Relaxed structures from a DFT study of La on Si's site in a stack of amorphous SiO2 between Mo(110) electrodes with 1.8 more O per nm²

They can include metastable forms and reference structures, such as a clean host or a free molecule. Learned potentials proposed many of the starting structures, and made any amorphous part.

A periodic cell (LaMo80O88Si41), relaxed in r2SCAN:
210
Lattice="10.3305 0 0 -0.961 10.8722 0 0.6395 -0.0669 28.3016" pbc="T T T"
Mo 0.268 2.471 -0.002
Mo 8.031 3.12 0.042
Mo 5.143 6.455 0.048
Mo -0.437 10.695 0.033
Mo 8.187 0.484 0.119
Mo 2.993 1.727 0.095
Mo 5.355 3.793 0.061
Mo 2.804 4.301 0.067
Mo 7.777 5.907 0.082
Mo 2.476 7.212 0.081
Mo -0.038 7.823 0.094
Mo 7.393 8.564 0.076
Mo 2.135 9.89 0.171
Mo 4.411 0.003 2.182
Mo 9.398 1.395 2.213
Mo 6.755 2.107 2.236
Mo 4.167 2.733 2.246
Mo 1.476 3.429 2.219
Mo 9.169 4.115 2.225
Mo 6.54 4.794 2.229
Mo 3.902 5.472 2.204
Mo 8.931 6.814 2.2
Mo 6.259 7.524 2.195
Mo 8.707 9.533 2.188
Mo 6.041 10.268 2.2
Mo 1.698 0.732 2.268
Mo 1.241 6.135 2.267
Mo 3.654 8.178 2.254
Mo 1.005 8.879 2.25
Mo 8.215 0.383 4.445
Mo 7.99 3.088 4.446
Mo 7.73 5.816 4.446
Mo 7.486 8.536 4.441
Mo 5.582 1.054 4.46
Mo 2.928 1.714 4.457
Mo 0.272 2.429 4.484
Mo 5.335 3.771 4.474
Mo 2.696 4.436 4.462
Mo 0.044 5.142 4.477
Mo 5.08 6.488 4.453
Mo 2.458 7.163 4.462
Mo -0.193 7.852 4.461
Mo 4.855 9.205 4.451
Mo 2.212 9.89 4.475
Mo -0.446 10.584 4.468
Mo 4.389 0.013 6.641
Mo 1.702 0.724 6.72
Mo 9.4 1.396 6.735
Mo 6.759 2.064 6.733
Mo 4.118 2.733 6.72
Mo 1.473 3.421 6.687
Mo 9.152 4.124 6.708
Mo 6.52 4.769 6.659
Mo 3.862 5.482 6.694
Mo 1.237 6.134 6.729
Mo 8.912 6.851 6.688
Mo 6.298 7.521 6.65
Mo 3.653 8.16 6.704
Mo 1.028 8.863 6.663
Mo 8.702 9.555 6.708
Mo 6.049 10.213 6.688
Mo 3.002 1.617 8.794
Mo -0.018 5.079 8.819
Mo 7.701 5.885 8.815
Mo 5.16 6.452 8.786
Mo 4.863 9.311 8.79
Mo 2.227 9.897 8.81
Mo 8.279 0.403 8.865
Mo 5.654 1.054 8.897
Mo 0.181 2.522 8.937
Mo 7.877 3.121 8.904
Mo 5.238 3.897 8.903
Mo -0.224 7.878 8.869
Mo -0.38 10.391 8.891
Mo 2.595 4.335 8.958
Mo 2.517 7.258 8.968
Mo 7.378 8.573 9.004
O 1.859 2.678 10.026
O 9.338 6.263 10.303
O 9.851 0.671 10.351
O 6.277 2.859 10.497
O 4.144 6.859 10.585
Si 4.252 5.237 10.914
O 7.049 8.378 10.913
Si 1.253 8.66 10.888
O 2.652 4.908 11.274
Si 9.78 6.454 11.896
O 0.641 7.55 11.937
O 1.821 9.764 11.943
Si 9.852 0.454 11.991
Si 6.432 3.611 11.971
O 8.034 4.066 12.124
O 5.249 4.719 12.129
O 0.186 5.058 12.346
Si 7.662 8.512 12.402
O 8.663 9.79 12.371
O 0.957 0.825 12.539
O 8.789 1.477 12.621
Si 1.742 4.618 12.599
O 8.521 7.127 12.688
O 1.96 3.086 13.031
O 4.135 9.971 13.042
O 6.609 2.634 13.282
Si 8.258 2.855 13.28
Si 2.543 10.066 13.361
O 6.559 8.88 13.518
Si 1.773 1.616 13.662
O 2.361 5.496 13.766
O 3.101 0.712 13.866
Si 5.152 9.355 14.168
O 9.155 3.251 14.557
O 2.131 9.053 14.567
O 4.465 8.011 14.739
O 0.973 1.781 15.074
O 5.221 10.572 15.257
Si 2.343 5.189 15.365
O 5.318 2.338 15.548
Si 3.074 8.101 15.606
Si 10.366 3.004 15.671
O 0.995 4.322 15.749
O 3.688 4.378 15.717
O 2.34 6.683 15.928
Si 6.055 1.022 16.187
Si 5.015 3.715 16.366
O 7.571 1.463 16.483
O 6.315 4.707 16.493
O 3.257 8.858 16.959
O 9.748 2.566 17.108
O 5.186 6.934 17.17
La 1.818 10.526 17.432
O 5.22 0.79 17.569
Si 8.606 1.528 17.716
Si 6.367 5.866 17.655
O -0.076 9.44 17.669
O 4.755 3.369 17.907
O 7.925 6.283 17.913
O 9.171 0.068 18.002
O 2.919 1.655 18.561
Si 4.454 1.939 18.588
Si 4.408 6.823 18.638
Si 9.2 9.893 18.744
O 2.863 6.3 18.803
O 0.097 6.622 19.032
O 7.815 1.934 19.085
O 5.565 5.693 19.102
Si 8.824 6.963 19.115
O 8.44 8.535 19.211
O 4.666 8.178 19.432
O 2.325 9.898 19.532
Si 1.55 6.433 19.792
O 5.302 1.842 19.966
O 5.786 10.494 20.103
O 9.759 10.68 20.085
Si 6.783 1.24 20.158
O 8.25 6.418 20.535
Si 5.152 9.099 20.641
O 1.408 5.068 20.697
O 1.873 7.607 20.836
Si 2.322 9.186 20.921
O 6.365 8.316 21.401
O 7.257 1.639 21.649
O 3.842 9.282 21.599
Si 7.312 7.033 21.681
Si -0.184 10.587 21.653
O 1.187 9.796 21.941
Si 1.26 4.485 22.177
O 6.405 5.824 22.219
O 8.824 9.902 22.34
O 0.979 1.135 22.432
O 10.272 3.533 22.363
O 2.514 3.498 22.61
O 8.227 7.454 22.965
Si 7.483 1.597 23.211
Si 10.392 2.167 23.249
O 1.221 5.689 23.292
O 4.901 4.221 23.361
Si 8.375 8.944 23.532
O 9.032 1.346 23.562
Si 5.752 5.549 23.634
O 7.237 3.067 23.811
Si 3.526 3.59 23.857
O 6.536 0.554 24.023
O 4.816 6.747 24.148
O 7.042 9.329 24.402
O 9.624 8.94 24.587
O 0.55 2.675 24.741
O 3.926 2.287 24.758
Si 1.748 5.724 24.826
O 4.346 9.179 24.814
O 6.83 5.324 24.865
Si 5.699 10.09 24.92
O 2.91 4.611 24.951
O 2.43 7.195 25.142
Si 7.238 3.806 25.213
Si 4.014 7.64 25.201
O 0.473 5.173 25.759
Si 10.382 3.537 26.046
O 8.657 3.634 26.016
O 6.058 3.148 26.16
Si 9.731 8.938 26.151
Si 4.507 2.392 26.293
O 5.796 10.444 26.528
O 4.6 7.465 26.768
O 0.872 9.246 26.787
O 9.256 7.535 26.898
O 8.803 10.048 26.958
O 2.51 5.577 27.265
Mo 6.181 0.879 28.224
Mo 5.496 9.108 28.166
Mo 0.796 5.092 28.275

A periodic cell (LaMo80O88Si41), relaxed in r2SCAN:
210
Lattice="10.3305 0 0 -0.961 10.8722 0 0.6395 -0.0669 28.3016" pbc="T T T"
Mo 8.044 3.083 0.03
Mo 2.805 4.277 0.049
Mo 5.144 6.435 0.014
Mo 2.483 7.19 0.046
Mo -0.441 10.683 0.021
Mo 8.188 0.469 0.085
Mo 2.989 1.698 0.074
Mo 5.347 3.771 0.053
Mo 7.758 5.879 0.054
Mo -0.048 7.78 0.082
Mo 7.404 8.522 0.053
Mo 2.13 9.856 0.133
Mo 1.688 0.704 2.241
Mo 9.391 1.369 2.195
Mo 6.748 2.076 2.207
Mo 4.158 2.703 2.231
Mo 1.468 3.4 2.196
Mo 9.163 4.09 2.205
Mo 6.535 4.768 2.208
Mo 3.891 5.447 2.182
Mo 1.234 6.111 2.246
Mo 8.927 6.79 2.18
Mo 6.25 7.498 2.16
Mo 3.646 8.146 2.226
Mo 1.008 8.855 2.229
Mo 8.7 9.502 2.163
Mo 6.033 10.237 2.167
Mo 3.444 10.847 2.156
Mo 8.198 0.351 4.41
Mo 5.568 1.02 4.432
Mo 2.921 1.684 4.423
Mo 7.971 3.057 4.426
Mo 5.318 3.74 4.444
Mo 2.678 4.407 4.433
Mo 7.715 5.781 4.426
Mo 5.062 6.458 4.433
Mo 2.439 7.135 4.445
Mo -0.208 7.819 4.438
Mo 7.475 8.504 4.411
Mo 4.839 9.175 4.412
Mo 2.197 9.855 4.447
Mo -0.452 10.55 4.443
Mo 0.26 2.399 4.46
Mo 0.033 5.112 4.458
Mo 4.382 -0.006 6.605
Mo 6.498 4.727 6.644
Mo 6.272 7.485 6.617
Mo 6.043 10.167 6.649
Mo 1.691 0.677 6.698
Mo 9.386 1.372 6.692
Mo 6.738 2.037 6.678
Mo 4.082 2.712 6.685
Mo 1.468 3.392 6.657
Mo 9.128 4.086 6.696
Mo 3.84 5.438 6.66
Mo 1.22 6.104 6.719
Mo 8.901 6.824 6.672
Mo 3.619 8.136 6.699
Mo 0.987 8.817 6.655
Mo 8.67 9.521 6.654
Mo 5.109 6.402 8.742
Mo 8.228 0.42 8.801
Mo 5.558 0.954 8.75
Mo 2.979 1.581 8.781
Mo -0.082 5.005 8.797
Mo 7.65 5.882 8.783
Mo -0.249 7.927 8.829
Mo 4.832 9.251 8.782
Mo 2.177 9.812 8.834
Mo 0.172 2.506 8.911
Mo 7.826 3.015 8.892
Mo 5.222 3.865 8.93
Mo 2.584 4.285 8.949
Mo 2.502 7.183 8.92
Mo 7.395 8.491 8.939
Mo -0.422 10.415 8.855
O 1.848 2.651 10.018
O 9.831 0.779 10.294
O 9.086 5.844 10.361
O 4.044 6.86 10.523
O 6.532 3.284 10.561
O 6.878 8.41 10.837
Si 4.22 5.253 10.922
Si 1.283 9.037 10.935
O 0.313 7.666 11.075
O 2.637 4.883 11.314
Si 9.649 6.511 11.745
Si 9.77 0.618 11.936
Si 6.514 3.904 12.076
O 5.243 4.912 12.178
Si 7.516 8.622 12.302
O 8.322 10.018 12.283
O 8.057 4.431 12.449
O 0.295 5.437 12.482
O 1.507 9.372 12.508
O 0.903 0.691 12.552
O 8.928 1.837 12.552
Si 1.717 4.649 12.64
O 8.536 7.351 12.584
O 1.588 3.074 12.948
O 3.96 9.986 13.111
O 6.644 2.769 13.268
Si 8.277 3.062 13.391
O 6.414 8.857 13.456
Si 2.424 10.098 13.622
Si 1.606 1.619 13.655
O 2.557 5.232 13.85
O 2.988 0.789 13.902
Si 5.058 9.36 14.159
O 9.092 3.337 14.741
O 4.369 7.998 14.712
O 2.219 9.29 15.049
O 0.838 1.76 15.08
O 5.169 10.574 15.249
Si 2.374 5.104 15.459
O 5.405 2.406 15.624
Si 3.098 8.01 15.713
Si 10.33 2.993 15.783
O 1.027 4.258 15.85
O 2.219 6.663 15.82
O 3.721 4.427 16
Si 6.088 1.03 16.198
O 7.623 1.371 16.516
Si 5.115 3.765 16.507
O 6.356 4.809 16.541
O 5.535 7.268 16.996
O 9.737 2.548 17.225
O 3.418 8.414 17.221
La 1.927 10.393 17.546
O 5.246 0.728 17.559
Si 6.438 6.058 17.628
O -0.102 9.613 17.618
Si 8.574 1.527 17.815
O 4.959 3.319 18.038
O 8.028 6.312 17.959
O 9.112 0.094 18.234
Si 4.394 7.269 18.303
O 2.946 1.634 18.413
Si 4.482 1.887 18.58
O 2.934 6.489 18.743
Si 9.254 9.943 18.815
O 5.437 5.976 18.911
O 7.703 1.994 19.114
O 0.204 6.655 19.051
Si 8.933 6.966 19.157
O 4.817 8.465 19.307
O 8.589 8.546 19.293
O 2.361 9.816 19.611
Si 1.685 6.454 19.771
O 5.197 1.657 20.007
O -0.403 10.691 20.122
Si 6.746 1.288 20.249
O 5.96 10.561 20.384
O 1.557 5.038 20.616
O 8.358 6.387 20.566
Si 5.266 9.119 20.674
O 1.953 7.55 20.927
Si 2.41 9.114 21.016
O 6.422 8.229 21.39
O 3.942 9.219 21.636
O 7.112 1.907 21.69
Si 7.39 6.978 21.696
Si -0.07 10.56 21.7
O 1.294 9.765 22.025
Si 1.363 4.459 22.091
O 10.378 3.496 22.249
O 6.509 5.75 22.239
O 8.916 9.854 22.312
O 1.082 1.097 22.501
O 2.608 3.478 22.567
O 8.268 7.431 22.998
Si 7.491 1.667 23.205
Si 10.421 2.16 23.181
O 1.28 5.654 23.218
O 9.05 1.322 23.364
O 4.984 4.182 23.401
Si 8.424 8.935 23.517
Si 5.801 5.538 23.638
Si 3.58 3.569 23.841
O 7.384 3.102 23.91
O 6.576 0.591 24.017
O 4.839 6.745 24.082
O 7.086 9.359 24.363
O 9.668 8.953 24.579
O 0.463 2.69 24.699
O 3.946 2.263 24.753
Si 1.78 5.712 24.757
O 4.395 9.177 24.78
O 2.934 4.593 24.917
O 6.83 5.363 24.921
Si 5.738 10.105 24.89
O 2.462 7.183 25.086
Si 4.046 7.634 25.149
Si 7.259 3.858 25.286
O 0.496 5.186 25.689
Si 10.399 3.569 26.021
O 8.669 3.729 26.118
Si 9.759 8.927 26.141
O 6.063 3.152 26.169
Si 4.519 2.374 26.287
O 5.83 10.436 26.507
O 4.613 7.442 26.722
O 0.895 9.237 26.792
O 9.277 7.518 26.868
O 8.815 10.025 26.946
O 2.52 5.55 27.241
Mo 5.47 9.089 28.135
Mo 6.176 0.857 28.205
Mo 0.911 2.388 28.272
Mo 0.811 5.08 28.268

A periodic cell (Mo80O88Si42), relaxed in r2SCAN:
210
Lattice="10.3305 0 0 -0.961 10.8722 0 0.6395 -0.0669 28.3016" pbc="T T T"
Mo 8.002 3.103 0.029
Mo 5.321 3.785 0.029
Mo 2.783 4.306 0.024
Mo 5.12 6.449 0
Mo 2.451 7.208 0.029
Mo 7.397 8.554 0.018
Mo -0.455 10.712 0.038
Mo 8.169 0.482 0.099
Mo 2.956 1.724 0.076
Mo 7.726 5.877 0.097
Mo -0.125 7.764 0.06
Mo 2.098 9.857 0.107
Mo 4.387 0.007 2.148
Mo 1.68 0.737 2.241
Mo 9.372 1.395 2.198
Mo 6.734 2.109 2.201
Mo 4.145 2.739 2.219
Mo 1.452 3.437 2.193
Mo 9.15 4.118 2.209
Mo 6.517 4.802 2.195
Mo 3.873 5.476 2.16
Mo 1.218 6.146 2.221
Mo 8.916 6.824 2.182
Mo 6.234 7.532 2.152
Mo 3.633 8.177 2.199
Mo 0.993 8.888 2.207
Mo 8.685 9.534 2.157
Mo 6.018 10.259 2.159
Mo 8.186 0.389 4.406
Mo 5.556 1.054 4.422
Mo 2.905 1.724 4.417
Mo 7.957 3.094 4.423
Mo 5.303 3.777 4.434
Mo 2.666 4.447 4.418
Mo 0.024 5.147 4.449
Mo 7.703 5.815 4.42
Mo 5.053 6.494 4.415
Mo 2.427 7.173 4.424
Mo -0.22 7.856 4.425
Mo 7.463 8.543 4.399
Mo 4.825 9.211 4.395
Mo 2.185 9.891 4.426
Mo -0.464 10.59 4.435
Mo 0.251 2.438 4.454
Mo 4.374 0.046 6.583
Mo 6.491 4.769 6.64
Mo 3.83 5.482 6.646
Mo 6.259 7.528 6.59
Mo 0.977 8.862 6.635
Mo 6.038 10.212 6.643
Mo 1.684 0.729 6.685
Mo 9.385 1.415 6.695
Mo 6.729 2.083 6.667
Mo 4.075 2.76 6.674
Mo 1.462 3.436 6.656
Mo 9.122 4.128 6.693
Mo 1.217 6.145 6.702
Mo 8.892 6.865 6.651
Mo 3.614 8.181 6.669
Mo 8.659 9.571 6.652
Mo 5.546 1.009 8.722
Mo 5.103 6.469 8.715
Mo 8.219 0.508 8.812
Mo 2.969 1.636 8.779
Mo -0.082 5.054 8.783
Mo 7.646 5.961 8.762
Mo -0.242 7.966 8.798
Mo 4.823 9.288 8.763
Mo 2.198 9.875 8.768
Mo 0.181 2.554 8.918
Mo 7.834 3.041 8.894
Mo 5.223 3.925 8.942
Mo 2.591 4.342 8.936
Mo 2.487 7.229 8.906
Mo 7.404 8.532 8.9
Mo -0.422 10.456 8.886
O 1.854 2.729 10.034
O 9.083 5.926 10.334
O 9.795 0.787 10.355
O 4.06 6.965 10.495
O 6.604 3.458 10.581
O 6.983 8.628 10.815
Si 1.177 9.137 10.812
Si 4.243 5.36 10.909
O 0.446 7.628 11.048
O 2.683 5.021 11.381
Si 9.681 6.569 11.711
Si 9.749 0.749 11.998
Si 6.564 4.095 12.078
O 5.276 5.076 12.186
Si 7.552 8.736 12.307
O 1.398 9.581 12.354
O 8.963 2.047 12.545
O 8.097 4.657 12.468
O 0.273 5.44 12.455
O 8.628 7.501 12.546
O 8.23 10.203 12.509
O 0.89 0.912 12.586
Si 1.759 4.819 12.689
O 1.832 3.259 13.108
O 3.891 9.879 13.106
O 6.718 2.993 13.306
Si 8.353 3.282 13.387
O 6.338 8.701 13.39
Si 2.338 10.118 13.531
Si 1.693 1.751 13.687
O 3.021 0.827 13.881
O 2.405 5.646 13.903
Si 5.084 9.408 14.113
O 9.199 3.559 14.735
O 2.01 9.192 14.833
O 5.5 10.773 14.885
O 0.918 1.934 15.112
O 4.442 8.347 15.16
O 5.472 2.389 15.492
Si 2.432 5.334 15.486
Si 0.097 3.183 15.773
O 3.808 4.526 15.774
Si 2.964 8.323 15.828
O 1.118 4.455 15.934
Si 6.329 1.081 15.954
O 2.439 6.818 16.134
O 7.842 1.475 16.343
Si 4.981 3.631 16.412
O 6.32 4.486 16.821
O 9.826 2.728 17.23
O 2.963 9.097 17.247
O 5.616 0.617 17.332
O 5.249 6.808 17.406
Si 8.77 1.54 17.662
O 4.37 2.988 17.767
O 0.472 9.677 17.838
O 9.538 0.141 17.882
Si 6.42 5.716 17.868
O 3.187 0.706 18.142
O 7.967 6.18 18.081
Si 2.008 9.976 18.193
Si 4.592 1.477 18.27
Si 9.483 9.989 18.716
O 2.918 6.145 18.923
Si 4.476 6.614 18.86
O 8.736 8.564 18.892
O 7.862 1.722 19.017
O 0.209 6.586 19.07
Si 8.947 6.978 19.136
O 5.606 5.475 19.303
O 4.664 7.985 19.65
O 5.275 1.528 19.732
O 2.348 9.591 19.7
Si 1.596 6.262 19.893
Si 6.794 1.08 20.088
O 5.824 10.327 20.147
O -0.419 10.648 20.142
O 8.411 6.647 20.62
O 1.381 4.879 20.703
Si 5.204 8.976 20.789
O 1.956 7.385 21.002
Si 2.36 8.945 21.159
O 7.137 1.623 21.562
O 6.421 8.257 21.559
O 3.875 9.194 21.728
Si -0.162 10.475 21.74
Si 7.425 7.011 21.83
O 1.193 9.633 22.032
Si 1.257 4.329 22.213
O 6.557 5.729 22.224
O 10.269 3.377 22.337
O 8.81 9.757 22.263
O 1.013 0.989 22.536
O 2.516 3.351 22.606
Si 7.421 1.535 23.134
O 8.284 7.406 23.145
O 4.887 4.177 23.231
Si 10.36 2.041 23.272
O 1.226 5.557 23.277
O 8.976 1.22 23.416
Si 5.771 5.464 23.595
Si 8.397 8.947 23.599
O 7.232 2.991 23.773
Si 3.561 3.508 23.829
O 6.48 0.467 23.9
O 4.84 6.694 24.042
O 7.05 9.34 24.408
O 9.689 9.131 24.563
O 3.986 2.224 24.72
O 0.488 2.548 24.745
O 4.351 9.101 24.731
Si 1.763 5.632 24.829
O 2.95 4.538 24.911
O 6.793 5.224 24.852
Si 5.661 10.06 24.891
O 2.446 7.122 25.039
Si 4.034 7.561 25.138
Si 7.232 3.712 25.2
O 0.466 5.073 25.701
O 8.651 3.55 25.972
O 6.067 3.042 26.132
Si 10.368 3.452 26.06
Si 9.799 9.036 26.138
Si 4.488 2.357 26.297
O 5.727 10.455 26.468
O 4.602 7.388 26.686
O 9.304 7.607 26.776
O 0.938 9.325 26.784
O 8.825 10.11 26.925
O 2.465 5.565 27.199
Mo 5.472 9.105 28.137
Mo 6.153 0.872 28.217
Mo 0.886 2.399 28.292
Mo 0.76 5.093 28.253

A periodic cell (LaMo80O88Si41), relaxed in HSE06:
210
Lattice="10.3305 0 0 -0.961 10.8722 0 0.6395 -0.0669 28.3016" pbc="T T T"
Mo 0.26 2.458 0.009
Mo 8.192 0.449 0.129
Mo 3.003 1.728 0.118
Mo 8.049 3.085 0.064
Mo 5.352 3.775 0.096
Mo 2.792 4.291 0.111
Mo 7.761 5.895 0.089
Mo 5.139 6.447 0.07
Mo 2.464 7.178 0.081
Mo -0.029 7.793 0.133
Mo 7.392 8.528 0.096
Mo -0.43 10.658 0.052
Mo 2.129 9.868 0.202
Mo 9.39 1.366 2.196
Mo 6.749 2.075 2.221
Mo 4.167 2.702 2.248
Mo 1.465 3.399 2.208
Mo 9.16 4.086 2.216
Mo 6.538 4.763 2.226
Mo 3.891 5.45 2.194
Mo 8.925 6.782 2.192
Mo 6.244 7.494 2.175
Mo 3.642 8.142 2.243
Mo 1.004 8.854 2.242
Mo 8.697 9.501 2.183
Mo 6.038 10.239 2.194
Mo 3.449 10.841 2.161
Mo 1.678 0.706 2.253
Mo 1.234 6.102 2.263
Mo 8.197 0.353 4.406
Mo 5.574 1.023 4.438
Mo 2.925 1.683 4.411
Mo 7.978 3.057 4.42
Mo 5.321 3.744 4.432
Mo 2.68 4.407 4.432
Mo 7.717 5.779 4.426
Mo 5.061 6.462 4.441
Mo 2.437 7.139 4.438
Mo -0.204 7.818 4.443
Mo 7.476 8.505 4.416
Mo 4.836 9.179 4.406
Mo 2.199 9.86 4.449
Mo -0.451 10.553 4.436
Mo 0.259 2.404 4.46
Mo 0.035 5.115 4.451
Mo 4.38 0.001 6.584
Mo 1.474 3.395 6.635
Mo 6.51 4.726 6.633
Mo 3.842 5.442 6.626
Mo 6.264 7.483 6.586
Mo 0.982 8.819 6.633
Mo 8.664 9.521 6.64
Mo 6.045 10.164 6.647
Mo 1.689 0.675 6.678
Mo 9.389 1.378 6.667
Mo 6.731 2.041 6.654
Mo 4.077 2.712 6.666
Mo 9.129 4.088 6.69
Mo 1.224 6.101 6.705
Mo 8.901 6.827 6.656
Mo 3.613 8.143 6.687
Mo 5.542 0.94 8.694
Mo 2.97 1.594 8.732
Mo 7.648 5.932 8.744
Mo 5.099 6.398 8.691
Mo 4.813 9.255 8.73
Mo 8.223 0.474 8.755
Mo -0.073 5.008 8.758
Mo -0.239 7.952 8.786
Mo 2.161 9.81 8.791
Mo -0.422 10.424 8.802
Mo 0.181 2.517 8.861
Mo 7.844 2.961 8.872
Mo 5.219 3.884 8.885
Mo 2.613 4.279 8.909
Mo 2.51 7.191 8.868
Mo 7.403 8.448 8.918
O 1.847 2.676 9.956
O 9.82 0.755 10.252
O 9.088 5.851 10.301
O 6.576 3.363 10.49
O 4.04 6.864 10.46
O 6.934 8.495 10.794
Si 4.23 5.262 10.871
Si 1.306 9.036 10.901
O 0.297 7.691 11.022
O 2.656 4.879 11.27
Si 9.651 6.522 11.686
Si 9.781 0.631 11.897
Si 6.536 3.941 12.02
O 5.261 4.938 12.124
Si 7.539 8.65 12.28
O 8.344 10.045 12.314
O 8.07 4.456 12.424
O 0.304 5.439 12.4
O 0.923 0.726 12.485
O 8.947 1.864 12.497
O 8.54 7.36 12.533
O 1.524 9.361 12.477
Si 1.725 4.66 12.589
O 1.627 3.089 12.93
O 3.959 9.983 13.11
O 6.654 2.783 13.186
Si 8.282 3.075 13.343
O 6.411 8.856 13.412
Si 1.613 1.625 13.619
Si 2.421 10.081 13.61
O 2.526 5.283 13.801
O 2.97 0.767 13.888
Si 5.07 9.366 14.143
O 9.078 3.33 14.707
O 4.395 8.01 14.718
O 0.82 1.763 15.028
O 2.227 9.27 15.037
O 5.203 10.581 15.225
Si 2.376 5.096 15.406
O 5.469 2.412 15.582
Si 10.322 2.992 15.743
Si 3.117 8.002 15.707
O 1.028 4.253 15.799
O 2.257 6.645 15.816
O 3.725 4.388 15.895
Si 6.112 1.029 16.18
Si 5.12 3.765 16.445
O 7.64 1.337 16.542
O 6.34 4.827 16.513
O 5.524 7.273 17.012
O 9.74 2.554 17.193
O 3.41 8.399 17.222
O 5.23 0.744 17.515
Si 6.42 6.053 17.623
La 1.95 10.365 17.574
O -0.079 9.62 17.662
Si 8.597 1.532 17.826
O 4.919 3.329 17.97
O 8.006 6.296 17.973
O 9.155 0.119 18.271
Si 4.377 7.254 18.312
O 2.942 1.617 18.393
Si 4.471 1.903 18.537
O 2.912 6.493 18.764
Si 9.267 9.936 18.849
O 5.406 5.951 18.894
O 7.724 2.005 19.125
O 0.181 6.623 19.085
Si 8.913 6.952 19.167
O 4.801 8.441 19.322
O 8.587 8.533 19.28
O 2.362 9.836 19.647
Si 1.669 6.452 19.797
O 5.203 1.708 19.958
Si 6.734 1.307 20.238
O -0.418 10.65 20.186
O 5.911 10.577 20.346
O 8.318 6.391 20.573
O 1.572 5.047 20.662
Si 5.248 9.13 20.67
O 1.923 7.566 20.936
Si 2.405 9.119 21.042
O 6.431 8.274 21.381
O 3.94 9.208 21.649
O 7.061 1.887 21.706
Si 7.356 6.997 21.696
Si -0.065 10.551 21.757
Si 1.38 4.462 22.134
O 1.308 9.77 22.069
O 6.44 5.795 22.237
O 10.395 3.503 22.28
O 8.942 9.845 22.406
O 1.082 1.098 22.538
O 2.619 3.476 22.607
O 8.236 7.42 23.003
Si 7.469 1.645 23.213
Si 10.414 2.163 23.202
O 9.035 1.337 23.331
O 1.292 5.644 23.271
O 4.986 4.189 23.435
Si 8.415 8.9 23.569
Si 5.804 5.543 23.663
Si 3.592 3.562 23.879
O 6.585 0.546 24.026
O 7.34 3.049 23.965
O 4.853 6.726 24.176
O 7.086 9.332 24.42
O 9.638 8.851 24.648
O 0.426 2.676 24.732
O 3.968 2.259 24.788
Si 1.787 5.691 24.811
O 4.394 9.159 24.823
O 6.879 5.355 24.9
Si 5.737 10.085 24.929
O 2.937 4.569 24.962
O 2.469 7.161 25.141
Si 4.044 7.626 25.212
Si 7.249 3.85 25.314
O 0.502 5.167 25.743
Si 10.382 3.551 26.059
O 6.029 3.219 26.217
O 8.654 3.712 26.151
Si 9.734 8.876 26.205
Si 4.521 2.371 26.328
O 5.818 10.424 26.543
O 4.596 7.469 26.799
O 0.87 9.2 26.831
O 9.254 7.481 26.962
O 8.81 9.992 27.008
O 2.524 5.539 27.279
Mo 5.502 9.09 28.164
Mo 6.174 0.845 28.257
Mo 0.82 5.068 28.283
